Relaxed surfaces of CoTe (P4/nmm)

Miller indices refer to the conventional cell with roughly a = 3.9 Å, c = 5.9 Å. A slab's termination, or an adsorbate's site, needn't be the most stable one. Unless it was free, the lattice is the bulk crystal's, which may come from another functional.

A (001) slab (8 Co and 8 Te atoms), relaxed in r2SCAN:
16
Lattice="5.3935 0 0 0 5.5026 0 0 0 23.7494" pbc="T T F"
Te 2.697 1.376 7.133
Te 0 4.127 7.133
Co 1.348 0 8.771
Co 4.045 0 8.771
Co 1.348 2.751 8.771
Co 4.045 2.751 8.771
Te 0 1.376 10.421
Te 2.697 4.127 10.421
Te 2.697 1.376 13.329
Te 0 4.127 13.329
Co 1.348 0 14.979
Co 4.045 0 14.979
Co 1.348 2.751 14.979
Co 4.045 2.751 14.979
Te 0 1.376 16.617
Te 2.697 4.127 16.617
